Relaxed structures: amorphous W68N19Zn13

A learned potential made each cell by melting and quenching, and DFT then relaxed it at 0 K.

A cell of the glass, with its volume free (N18W66Zn13), relaxed in r2SCAN:
97
Lattice="11.1713 0 0 0 11.1713 0 0 0 11.1713" pbc="T T T"
W 7.728 1.465 0.166
Zn 8.132 6.902 0.183
W 10.017 4.976 0.253
W 1.134 9.443 0.327
N 5.771 1.294 0.4
W 6.034 8.767 0.388
W 3.028 4.757 0.636
W 10.338 0.611 0.719
W 0.799 2.978 0.661
N 4.896 3.903 0.657
W 7.034 4.392 0.679
W 8.519 9.664 0.764
W 3.617 10.087 1.001
W 4.074 1.976 1.177
W 2.898 7.292 1.423
W 10.472 7.599 1.569
W 6.06 10.954 1.8
W 1.732 0.545 1.942
W 9.074 3.097 1.884
Zn 6.176 6.593 1.883
W 0.703 4.89 2.41
N 6.93 3.629 2.495
N 2.825 5.443 2.587
W 8.893 5.839 2.619
W 10.759 10.022 2.68
W 4.873 4.201 2.788
W 8.404 0.441 2.897
W 11.082 1.943 3.141
W 4.83 8.547 3.154
W 7.78 8.679 3.229
W 2.059 9.103 3.166
W 6.398 2.039 3.427
W 3.834 0.219 3.504
N 9.135 9.986 3.833
W 2.8 2.66 3.905
N 0.913 3.529 4.085
W 2.71 6.781 4.141
Zn 11.036 7.051 4.066
N 4.639 6.958 4.416
Zn 1.346 0.088 4.481
W 6.62 6.51 4.523
W 10.194 4.518 4.554
N 8.243 5.17 4.591
W 5.949 10.431 4.575
Zn 9.088 2.32 4.813
N 8.372 7.646 4.893
W 10.051 11.044 5.255
W 4.569 4.965 5.411
Zn 7.48 1.032 5.709
Zn 1.002 8.405 5.743
W 0.479 2.338 5.828
W 5.195 2.435 5.757
W 3.399 9.701 5.756
N 2.669 5.391 5.93
W 7.311 4.148 6.098
W 7.255 8.652 6.246
N 5.311 9.286 6.221
N 8.833 9.856 6.208
W 3.013 1.102 6.257
W 8.878 6.346 6.374
Zn 0.667 5.24 6.5
Zn 3.201 7.267 6.925
W 0.926 10.74 6.979
W 2.95 3.712 7.237
W 5.708 11.124 7.301
W 9.783 3.679 7.426
W 9.587 1.077 7.534
W 5.989 6.047 7.517
W 9.914 9.11 7.597
N 7.608 0.453 7.737
N 4.384 4.99 8.101
W 5.259 8.66 8.203
W 1.1 1.893 8.382
W 7.067 2.297 8.421
W 4.299 1.705 8.559
W 1.223 8.384 8.648
W 2.999 10.481 8.561
W 10.176 6.415 8.695
N 1.084 6.35 8.783
W 7.809 7.983 8.896
W 7.831 5.064 9.014
W 3.051 5.904 9.316
W 0.744 4.383 9.366
N 9.814 4.371 9.412
W 8.389 10.857 9.542
W 11.166 10.908 9.473
N 6.61 9.513 9.551
W 5.132 3.988 9.711
W 9.94 2.292 9.947
Zn 2.753 3.032 10.005
N 7.096 3.341 10.139
W 3.482 8.368 10.175
Zn 10.12 8.539 10.225
W 5.358 11.012 10.187
Zn 5.701 6.527 10.295
Zn 2.322 0.741 10.588
W 0.975 6.762 10.92

A cell of the glass, with its volume free (N20W70Zn13), relaxed in r2SCAN:
103
Lattice="11.3314 0 0 0 11.3314 0 0 0 11.3314" pbc="T T T"
W 0.21 1.413 0.081
W 7.245 4.496 0.068
N 6.884 2.376 0.207
W 2.537 2.91 0.26
N 11.022 9.239 0.298
W 9.965 4.246 0.627
W 7.163 0.293 0.677
Zn 1.138 5.18 0.693
W 6.15 7.131 0.774
Zn 10.495 7.212 0.797
W 3.876 0.342 0.851
N 4.395 2.29 0.899
W 3.766 5.759 1.025
N 2.909 7.599 1.158
Zn 8.324 8.745 1.225
W 5.617 9.791 1.89
W 9.651 1.446 1.956
W 8.464 6.015 2.035
W 2.407 9.32 2.144
W 10.845 10.249 2.061
W 7.467 2.999 2.231
W 1.612 0.746 2.322
W 0.7 3.236 2.394
W 3.832 2.751 2.79
Zn 11.277 5.777 2.836
W 5.803 5.302 2.866
N 0.616 8.766 2.978
W 4.14 7.565 3.078
W 8.265 10.747 3.082
Zn 5.85 0.785 3.154
N 5.784 3.211 3.241
W 2.546 5.005 3.312
W 6.904 7.835 3.319
W 9.456 3.903 3.604
W 9.862 8.002 3.58
N 10.061 10.081 4.002
W 3.642 10.775 3.977
Zn 10.921 1.632 4.138
W 1.354 7.765 4.495
N 3.12 6.717 4.613
W 0.742 10.584 4.56
W 2.151 1.822 4.736
W 8.016 6.012 4.905
W 5.891 9.684 4.925
W 8.364 1.764 4.964
Zn 0.611 3.943 5.029
W 6.485 3.879 5.131
N 7.739 10.756 5.078
Zn 3.866 3.777 5.19
N 2.255 9.634 5.244
N 6.491 1.875 5.518
Zn 5.287 6.308 5.528
W 10.837 6.278 5.472
W 8.344 8.796 5.61
W 4.638 1.247 5.724
W 9.75 11.08 5.939
W 3.631 8.505 5.971
W 9.141 4.026 6.289
W 2.548 5.674 6.308
W 0.1 1.75 6.648
N 7.741 7.162 6.624
W 10.93 8.911 6.609
Zn 2.306 0.231 6.936
Zn 7.149 11.296 6.982
W 2.361 2.963 7.312
W 4.638 10.426 7.365
W 4.584 4.32 7.549
W 0.129 4.65 7.526
W 6.829 2.778 7.581
W 6.964 5.567 7.643
W 9.54 6.84 7.64
W 6.344 8.413 7.642
W 1.281 7.241 7.806
W 9.178 1.732 7.972
N 0.848 9.351 8.075
Zn 4.516 1.647 8.262
W 4.059 7.194 8.299
W 8.845 9.845 8.518
W 0.044 11.246 8.618
W 2.691 9.61 8.866
N 7.897 8.184 9.009
W 8.854 4.335 9.074
N 4.882 9.11 9.116
Zn 6.66 0.755 9.232
N 6.676 4.098 9.292
W 2.407 4.919 9.401
W 0.127 3.037 9.452
W 2.378 1.2 9.607
W 11.004 8.645 9.686
N 10.09 1.074 9.764
W 11.039 5.875 9.901
W 5.314 5.673 9.979
N 7.773 10.749 10.179
W 8.402 6.765 10.325
W 6.599 9.118 10.331
W 5.18 2.819 10.449
W 1.969 7.208 10.543
N 3.239 10.762 10.508
N 3.845 4.385 10.785
W 8.837 2.199 10.904
W 9.658 10.716 11.037
W 4 8.81 11.174
W 1.353 10.392 11.259

A cell of the glass, with its volume free (N18W66Zn13), relaxed in r2SCAN:
97
Lattice="11.2187 0 0 0 11.2187 0 0 0 11.2187" pbc="T T T"
W 4.512 9.943 0.05
W 2.094 8.276 0.188
W 7.352 9.878 0.337
W 9.356 0.666 0.527
W 0.21 2.531 0.716
N 4.898 4.328 0.688
W 8.326 7.486 0.939
W 3.106 3.355 0.999
W 8.216 3.176 1.104
N 6.19 6.695 1.083
W 0.617 10.729 1.126
W 1.253 5.3 1.286
N 3.884 8.257 1.253
N 6.326 2.166 1.413
W 4.152 6.1 1.425
W 4.576 1.025 1.598
W 11.068 7.851 1.883
W 9.761 5.224 1.973
W 5.818 8.467 2.045
N 1.458 9.069 2.004
W 9.338 9.957 2.304
W 3.286 9.853 2.443
Zn 7.494 0.709 2.546
W 5.589 3.662 2.545
N 2.517 6.216 2.747
W 1.971 1.121 2.762
W 7.322 5.708 2.775
N 7.531 7.826 2.914
W 10.289 1.114 3.015
W 0.678 3.326 3.205
N 3.903 0.448 3.347
W 3.105 4.377 3.379
Zn 8.024 3.345 3.774
W 0.754 6.303 3.825
W 9.274 7.803 3.802
N 10.696 4.747 3.915
W 0.768 9.471 3.919
Zn 4.342 6.911 4.017
N 2.869 8.866 4.199
Zn 7.307 9.855 4.21
N 4.599 3.357 4.367
W 9.176 5.582 4.941
W 2.961 10.882 4.982
W 8.338 1.121 5.131
W 0.602 1.012 5.241
Zn 10.105 3.023 5.231
Zn 5.206 9.222 5.191
Zn 6.409 6.431 5.319
W 9.774 10.136 5.338
W 2.77 2.583 5.408
W 6.097 3.095 5.632
W 2.57 7.978 5.936
W 3.943 5.033 5.998
W 11.208 7.761 5.961
N 6.61 1.179 6.192
N 2.02 4.164 6.245
W 8.394 7.884 6.483
Zn 4.728 0.785 6.573
N 5.808 4.879 6.623
N 8.423 5.75 6.773
W 1.066 10.184 6.875
W 7.461 10.484 6.949
N 3.429 6.585 7.163
W 9.851 1.119 7.29
W 0.698 3.005 7.293
Zn 5.975 8.184 7.454
Zn 3.875 9.905 7.512
W 9.121 3.883 7.564
W 2.377 1.033 7.829
Zn 4.385 2.994 7.778
N 10.987 4.711 7.826
W 1.718 5.581 7.766
W 10.093 9.534 8.02
W 10.002 6.469 8.086
W 6.913 1.837 8.15
W 6.951 5.779 8.239
W 0.972 8.023 8.688
N 7.447 3.782 8.851
W 3.615 7.66 8.9
Zn 4.444 5.066 9.149
Zn 5.964 9.953 9.156
W 8.148 8.232 9.329
W 8.441 11.073 9.332
W 4.497 1.016 9.455
W 0.062 0.953 9.571
W 2.272 3.213 9.553
W 1.996 10.209 9.643
W 9.062 2.497 9.826
W 11.067 4.29 9.866
W 2.328 5.918 10.347
W 5.992 7.176 10.294
W 8.427 5.243 10.41
W 6.235 3.646 10.553
W 10.702 6.777 10.713
W 10.287 9.358 10.696
W 6.631 1.033 10.937
W 2.475 1.068 11.092

A cell of the glass, with its volume free (N20W70Zn13), relaxed in r2SCAN:
103
Lattice="11.3772 0 0 0 11.3772 0 0 0 11.3772" pbc="T T T"
W 5.944 0.076 0.166
Zn 3.276 1.384 0.232
W 3.667 5.222 0.203
W 5.682 2.962 0.255
W 1.419 10.5 0.391
W 9.29 6.144 0.48
W 0.633 5.465 0.584
N 6.081 7.431 0.623
W 2.362 7.618 0.839
W 0.791 2.013 1.066
W 8.097 3.764 1.08
N 8.818 8.155 1.18
W 3.846 10.273 1.34
W 8.777 10.26 1.291
W 10.952 8.302 1.422
Zn 9.716 1.552 1.743
W 6.011 5.499 1.735
N 2.337 5.684 1.724
N 4.606 3.911 1.754
W 7.162 1.479 2.046
N 10.795 6.243 2.088
W 4.822 7.943 2.231
W 2.487 3.632 2.291
W 10.62 4.126 2.373
W 4.63 1.552 2.474
W 11.152 10.807 2.584
W 2.206 0.593 2.749
W 6.122 10.502 2.848
W 8.129 7.79 2.979
W 2.029 9.077 3.17
W 8.064 5.212 3.423
N 4.119 9.557 3.405
W 3.165 6.266 3.474
N 6.38 8.446 3.451
N 0.098 8.944 3.467
Zn 8.709 2.639 3.688
W 8.611 11.224 3.705
W 0.241 1.959 3.907
W 5.011 3.97 3.945
W 10.559 6.401 4.119
W 5.922 6.552 4.447
W 9.759 8.931 4.5
N 2.25 7.584 4.622
W 1.494 4.344 4.683
W 4.445 11.224 4.785
W 2.943 2.17 4.894
W 6.618 1.264 4.952
W 10.149 4.21 5.154
W 4.035 8.48 5.245
Zn 1.839 10.842 5.248
W 6.699 9.224 5.312
Zn 10.849 11.124 5.53
W 7.133 3.829 5.554
Zn 9.481 1.812 5.846
W 8.422 6.742 5.949
N 10.985 7.46 6.043
W 4.216 5.112 6.195
N 8.546 8.779 6.213
N 2.205 5.359 6.294
W 8.413 10.849 6.427
W 1.616 8.267 6.492
W 0.8 1.728 6.595
W 4.975 2.468 6.743
W 0.213 5.681 6.846
N 5.375 8.884 6.9
W 6.017 6.964 7.074
W 3.184 0.628 7.215
W 5.77 10.994 7.274
Zn 8.989 4.524 7.399
W 2.253 3.626 7.496
W 10.126 8.896 7.524
W 7.755 1.936 7.771
Zn 6.487 4.54 7.986
W 3.715 8.707 8.009
W 1.041 10.455 7.967
W 10.136 0.484 8.225
Zn 10.726 3.073 8.294
N 0.656 8.424 8.453
N 1.261 5.251 8.67
Zn 4.096 6.194 8.811
W 8.412 6.623 8.809
W 7.901 10.556 9.015
N 8.765 8.669 9.089
W 5.805 1.43 9.242
Zn 3.394 2.057 9.277
Zn 4.632 3.963 9.376
W 10.706 5.442 9.498
W 1.05 1.33 9.682
W 1.678 7.006 9.674
W 3.659 10.707 9.671
W 8.204 3.827 9.835
N 1.676 10.735 9.81
W 10.636 8.141 10.008
W 1.835 3.981 10.159
W 6.376 5.854 10.496
W 4.444 7.972 10.704
W 8.188 1.27 10.77
W 7.682 8.131 10.801
W 10.407 3.183 10.986
N 4.929 9.826 10.971
N 7.639 10.444 11.001
Zn 10.515 0.236 11.11
N 0.863 8.597 11.227

A cell of the glass, with its volume free (N18W66Zn13), relaxed in r2SCAN:
97
Lattice="11.1437 0 0 0 11.1437 0 0 0 11.1437" pbc="T T T"
W 0.201 4.378 0.029
W 4.381 8.812 0.056
N 4.19 5.109 0.161
W 8.244 5.208 0.291
W 9.064 8.635 0.415
W 7.081 2.147 0.815
Zn 1.653 8.197 0.916
W 1.859 2.131 1.074
W 2.316 5.313 1.14
W 10.178 2.106 1.172
W 5.241 6.386 1.333
W 10.646 6.594 1.288
N 3.54 10.028 1.398
W 4.393 3.345 1.542
W 10.973 10.539 1.532
W 6.741 8.892 1.619
W 8.165 11.11 1.606
W 4.986 0.338 1.761
Zn 7.989 6.66 2.216
W 9.372 4.211 2.371
N 9.791 0.701 2.626
W 6.56 4.506 2.735
W 2.163 10.777 2.788
W 0.87 4.087 2.9
Zn 2.944 6.934 2.919
W 9.13 8.695 3.127
W 4.622 8.878 3.056
Zn 0.636 8.319 3.214
W 2.927 2.08 3.508
W 8.337 2.054 3.497
W 0.179 1.66 3.629
W 5.636 2.145 3.626
W 6.873 10.519 3.946
W 9.917 6.192 4.034
W 4.018 4.605 4.09
W 6.393 7.367 4.081
N 3.091 9.608 4.137
N 8.913 10.158 4.421
N 5.958 5.368 4.569
W 1.255 6.007 4.692
Zn 0.135 10.408 4.725
W 4.344 11.099 4.775
W 10.108 3.544 5.152
Zn 3.729 7.123 5.209
N 8.714 5.082 5.318
Zn 10.845 8.126 5.518
W 9.077 0.53 5.645
N 8.25 2.39 5.582
W 1.639 3.402 5.614
W 6.875 3.903 5.623
Zn 2.074 0.715 5.801
Zn 4.125 2.487 5.827
W 8.289 8.885 5.883
W 2.226 9.123 5.88
W 6.46 1.247 6.128
N 6.921 7.477 6.116
W 5.512 9.21 6.144
N 1.388 5.274 6.545
W 5.597 6.057 6.627
W 8.74 6.336 6.816
Zn 0.094 1.649 6.859
W 3.223 5.054 7.348
W 8.749 2.564 7.536
W 0.773 7.029 7.578
Zn 10.455 10.514 7.642
N 10.284 5.533 7.684
W 3.505 7.871 7.742
W 7.59 10.698 7.728
W 4.651 0.04 7.93
W 5.155 3.328 8.027
W 2.626 2.159 8.052
W 0.649 4.332 8.24
Zn 1.893 10.341 8.19
N 10.505 8.046 8.455
N 10.358 2.915 8.632
W 7.323 4.831 8.552
Zn 5.891 8.695 8.642
N 8.061 6.776 8.675
W 8.713 8.754 8.908
W 6.908 1.753 9.147
W 4.748 6.089 9.384
W 9.971 6.285 9.627
W 0.375 1.785 9.842
W 1.809 6.488 9.848
N 3.437 7.645 9.874
N 4.249 10.639 9.941
W 0.177 9.047 10.014
N 2.448 1.682 10.108
W 2.945 3.846 10.105
W 9.003 3.171 10.191
W 9.221 0.127 10.258
W 4.52 1.52 10.397
W 7.016 7.225 10.459
W 6.366 10.549 10.543
W 5.978 4.095 10.656
N 0.226 10.971 10.694
W 2.316 10.856 11.017

A cell of the glass, with its volume free (N20W70Zn13), relaxed in r2SCAN:
103
Lattice="11.3756 0 0 0 11.3756 0 0 0 11.3756" pbc="T T T"
W 7.079 10.064 0.045
W 4.799 0.259 0.09
W 9.32 3.156 0.065
Zn 11.071 5.803 0.121
W 4.928 2.904 0.321
W 0.378 1.402 0.387
N 1.359 3.175 0.414
W 4.924 5.963 0.563
W 4.258 8.664 0.574
Zn 2.085 10.689 0.618
W 7.846 5.851 0.716
W 0.691 8.377 0.843
W 7.016 1.211 1.166
W 2.856 3.915 1.539
W 9.768 10.17 1.695
Zn 3.002 1.18 1.849
W 6.935 8.175 1.827
N 8.232 2.87 1.887
W 9.831 7.17 2.048
W 9.823 1.358 2.095
Zn 0.3 3.406 2.189
W 6.473 3.929 2.173
N 3.387 5.717 2.202
N 6.115 6.019 2.189
W 1.417 6.439 2.411
W 4.98 10.467 2.476
N 11.034 5.548 2.711
W 9.321 4.436 2.78
Zn 2.551 9.237 2.754
W 4.523 7.22 3
W 7.513 10.847 3.037
W 0.782 0.255 3.128
W 4.986 2.123 3.4
W 0.095 8.829 3.573
W 7.46 6.163 3.734
W 7.855 2.202 3.853
W 2.198 2.84 3.93
W 8.779 8.637 3.884
Zn 4.17 4.651 3.993
W 3.207 0.403 4.495
W 10.787 2.569 4.539
Zn 6.262 8.762 4.453
N 2.172 4.753 4.629
W 10.502 6.444 4.616
W 9.94 0.019 4.685
N 7.939 0.377 4.847
Zn 3.886 9.047 4.814
W 2.338 6.789 4.927
N 6.183 2.239 5.07
W 6.357 4.287 5.378
W 1.539 9.949 5.457
W 9.101 4.406 5.594
W 5.116 6.666 5.654
Zn 5.317 10.907 5.77
W 0.72 4.384 5.89
W 10.167 9.082 6.05
W 8.055 7.179 6.098
W 0.814 1.24 6.213
W 7.769 10.221 6.201
N 11.141 10.887 6.33
N 2.781 1.588 6.407
W 4.685 2.174 6.408
W 7.935 1.762 6.512
W 0.571 7.473 6.597
N 3.468 6.222 6.752
N 7.662 3.763 6.944
W 3.093 8.254 7.335
W 6.041 8.584 7.31
W 4.503 4.542 7.558
N 4.422 9.788 7.558
W 3.114 11.262 7.585
W 10.332 5.751 7.653
W 9.797 0.197 7.84
N 6.304 1.698 7.866
W 10.223 2.884 7.917
W 7.06 5.444 7.853
W 2.152 3.065 7.956
N 0.469 4.348 8.035
W 0.704 9.918 7.982
W 2.004 5.778 8.13
N 7.472 7.467 8.241
W 9.135 8.739 8.348
W 6.975 11.293 8.6
N 2.745 1.359 9.038
W 7.814 2.624 9.039
W 4.611 2.12 9.135
W 0.789 1.024 9.243
N 9.824 6.975 9.282
N 5.05 0.166 9.439
Zn 4.228 6.85 9.439
W 0.368 7.633 9.417
W 4.895 9.559 9.579
W 8.905 5.126 9.866
W 6.097 4.609 10.047
Zn 2.356 9.239 10.018
W 0.395 3.651 10.077
Zn 3.33 4.406 10.101
W 6.664 7.645 10.125
W 10.986 10.151 10.339
W 9.012 0.674 10.447
Zn 2.252 6.518 11.022
W 9.246 8.013 11.002
N 9.099 10.069 11.154
